Relaxed structures: Fm-3m Al(100) on Fd-3m CoCr2O4(110)

6 cells of Al(100) on 1 of CoCr2O4(110), with [011] along [1-10]; the film is strained by +4.4% and −1.6% in the plane and −1.3% along its normal. The learned potential PET-MAD placed the film on the substrate, for up to three pairs of terminations. DFT then relaxed up to 6 Å on each side of the interface, with the rest of the substrate held and the rest of the film rigid, and the same atoms of each slab alone.

The strained slab of Fm-3m Al(100) alone (Al36), relaxed in r2SCAN+rVV10:
36
Lattice="5.8707 0 0 0 8.3025 0 0 0 23.04" pbc="T T F"
Al 0.018 2.748 6.538
Al 2.953 2.748 6.538
Al 0.018 5.515 6.538
Al 2.953 5.515 6.538
Al 0.018 8.283 6.538
Al 2.953 8.283 6.538
Al 1.486 1.364 8.554
Al 4.421 1.364 8.554
Al 1.486 4.132 8.554
Al 4.421 4.132 8.554
Al 1.486 6.899 8.555
Al 4.421 6.899 8.554
Al 0.018 2.749 10.552
Al 2.954 2.749 10.552
Al 0.018 5.516 10.552
Al 2.954 5.516 10.552
Al 0.018 8.284 10.552
Al 2.954 8.284 10.552
Al 1.486 1.366 12.518
Al 4.422 1.366 12.518
Al 1.486 4.133 12.518
Al 4.422 4.133 12.518
Al 1.486 6.901 12.518
Al 4.422 6.901 12.518
Al 0.018 2.746 14.507
Al 2.954 2.746 14.507
Al 0.018 5.514 14.507
Al 2.954 5.514 14.507
Al 0.018 8.281 14.507
Al 2.954 8.281 14.507
Al 1.485 1.363 16.516
Al 4.42 1.363 16.516
Al 1.485 4.13 16.516
Al 4.42 4.13 16.516
Al 1.485 6.897 16.516
Al 4.42 6.897 16.516
